Relaxed surfaces of AgNaCl2 (R-3m)

Miller indices refer to the conventional cell with roughly a = 3.9 Å, c = 19.3 Å. A slab's termination, or an adsorbate's site, needn't be the most stable one. Unless it was free, the lattice is the bulk crystal's, which may come from another functional.

A (10-14) slab (6 Ag, 12 Cl and 6 Na atoms), relaxed in r2SCAN:
24
Lattice="3.9711 0 0 0 7.8429 0 0 0 28.7834" pbc="T T F"
Na 1.986 1.922 7.434
Cl 0 3.946 7.353
Cl 0 7.757 7.353
Ag 1.986 5.843 7.542
Ag 0 0.012 10.139
Cl 1.986 1.959 10.188
Na 0 3.933 10.175
Cl 1.986 5.902 10.265
Cl 0 0.066 12.969
Ag 1.986 2.006 12.995
Cl 0 3.949 12.995
Na 1.986 5.926 13.03
Na 0 0.106 15.753
Cl 1.986 2.083 15.788
Ag 0 4.026 15.789
Cl 1.986 5.967 15.815
Cl 0 0.13 18.519
Na 1.986 2.099 18.608
Cl 0 4.074 18.595
Ag 1.986 6.021 18.645
Ag 0 0.189 21.241
Na 0 4.11 21.35
Cl 1.986 2.086 21.43
Cl 1.986 6.118 21.43

A (10-11) slab (10 Ag, 20 Cl and 10 Na atoms), relaxed in r2SCAN:
40
Lattice="6.7632 0 0 2.3317 7.5923 0 0 0 31.743" pbc="T T F"
Cl 2.85 1.072 7.622
Cl 3.457 5.22 8.357
Ag 0.801 0.332 8.605
Na 5.882 6.323 8.872
Na 4.367 2.781 9.043
Cl 5.524 0.329 9.951
Cl 6.801 3.954 9.959
Ag 2.317 5.419 10.71
Ag 1.208 1.806 10.956
Cl 4.59 6.978 11.581
Cl 3.464 3.073 11.701
Na 5.715 4.503 12.437
Na 4.547 0.665 12.521
Cl 8.021 5.836 13.266
Cl 6.81 2.051 13.399
Ag 3.504 7.211 14.145
Ag 2.346 3.45 14.203
Cl 3.419 1.009 15.04
Cl 4.61 4.841 15.019
Na 5.713 2.4 15.871
Na 6.879 6.196 15.871
Cl 1.244 3.79 16.703
Cl 2.385 7.55 16.724
Ag 2.318 1.349 17.54
Ag 3.491 5.181 17.598
Cl 4.617 2.748 18.344
Cl 5.738 6.555 18.477
Na 6.879 4.134 19.222
Na 5.711 0.296 19.306
Cl 1.199 1.726 20.042
Cl 2.405 5.414 20.162
Ag 3.456 2.993 20.787
Ag 4.678 6.972 21.033
Cl 4.626 0.845 21.784
Cl 5.903 4.47 21.792
Na 7.06 2.019 22.7
Na 7.876 6.068 22.871
Ag 3.863 4.467 23.138
Cl 3.538 7.171 23.386
Cl 1.813 3.727 24.121

A (01-15) slab (12 Ag, 24 Cl and 12 Na atoms), relaxed in r2SCAN:
48
Lattice="7.9422 0 0 1.9856 8.5638 0 0 0 30.1511" pbc="T T F"
Cl 9.083 5.583 7.548
Cl 5.172 5.568 8.06
Ag 2.318 7.531 8.354
Na 5.841 3.135 8.896
Na 1.919 3.437 8.885
Cl 1.85 0.705 9.169
Cl 5.927 0.467 9.296
Ag 7.308 6.425 9.344
Ag 3.953 6.15 10.17
Cl 7.82 3.655 10.649
Cl 3.856 3.415 10.765
Na 3.909 0.737 11.178
Na 7.885 0.901 11.221
Cl 2.055 6.689 11.788
Cl 6.022 6.664 11.867
Ag 1.881 3.984 12.579
Ag 5.929 3.953 12.597
Cl 1.945 1.24 13.167
Cl 5.93 1.237 13.183
Na 3.979 7.096 13.766
Na 7.991 7.085 13.753
Cl 3.957 4.393 14.445
Cl 7.935 4.385 14.471
Ag 7.95 1.646 15.093
Ag 3.963 1.67 15.058
Cl 2 7.488 15.706
Cl 5.964 7.495 15.68
Na 1.977 4.784 16.385
Na 5.908 4.795 16.398
Cl 2.026 2.077 16.985
Cl 5.983 2.08 16.968
Ag 4.076 7.896 17.572
Ag 7.97 7.927 17.554
Cl 7.877 5.216 18.284
Cl 3.902 5.191 18.363
Na 4.029 2.416 18.93
Na 8.004 2.58 18.974
Cl 2.101 8.466 19.386
Cl 6.079 8.225 19.502
Ag 2.003 5.73 19.981
Ag 6.591 5.455 20.807
Cl 5.987 2.85 20.855
Cl 2.122 2.612 20.982
Na 6.072 0.182 21.255
Na 4.038 8.444 21.266
Ag 3.638 4.349 21.797
Cl 8.727 6.313 22.091
Cl 4.816 6.298 22.603

A (10-17) slab (14 Ag, 28 Cl and 14 Na atoms), relaxed in r2SCAN:
56
Lattice="7.9422 0 0 -1.9856 10.241 0 0 0 29.7769" pbc="T T F"
Cl 0.036 8.102 7.877
Cl 3.93 8.108 7.874
Ag 5.953 9.539 8.02
Na 1.974 6.338 8.513
Na 5.963 6.307 8.488
Cl -0.007 4.395 8.998
Cl 3.965 4.464 8.976
Ag 2.033 2.73 9.675
Ag 5.907 2.723 9.667
Cl 0.005 0.889 9.999
Cl 3.976 0.891 10.05
Na 0.099 9.117 10.519
Na 3.873 9.113 10.514
Cl 5.957 7.281 11.112
Cl 1.984 7.198 11.17
Ag -0.026 5.375 11.624
Ag 3.997 5.374 11.635
Cl 1.977 3.513 12.281
Cl 5.964 3.516 12.284
Na 0.006 1.592 12.788
Na 3.966 1.597 12.75
Cl 3.972 9.939 13.245
Cl 0.001 9.933 13.252
Ag 1.987 8.083 13.846
Ag 5.956 8.081 13.811
Cl -0.006 6.221 14.325
Cl 3.977 6.224 14.332
Na 1.986 4.315 14.88
Na 5.956 4.307 14.897
Cl 3.966 2.399 15.445
Cl 0.006 2.401 15.452
Ag 5.956 0.539 15.931
Ag 1.986 0.541 15.966
Cl 1.985 8.924 16.532
Cl 5.956 8.93 16.525
Na -0.006 7.03 16.989
Na 3.977 7.026 17.027
Cl 1.978 5.106 17.493
Cl 5.965 5.11 17.496
Ag 3.945 3.248 18.142
Ag 0.026 3.247 18.153
Cl 5.958 1.425 18.607
Cl 1.986 1.341 18.665
Na 5.858 9.747 19.258
Na 2.084 9.75 19.263
Cl 3.967 7.732 19.727
Cl -0.005 7.733 19.778
Ag 2.035 5.899 20.11
Ag 5.909 5.893 20.102
Cl 0.007 4.228 20.779
Cl 3.977 4.159 20.801
Na 1.979 2.315 21.289
Na 5.968 2.284 21.263
Ag 0.004 9.325 21.756
Cl -0.036 0.52 21.9
Cl 4.013 0.515 21.903
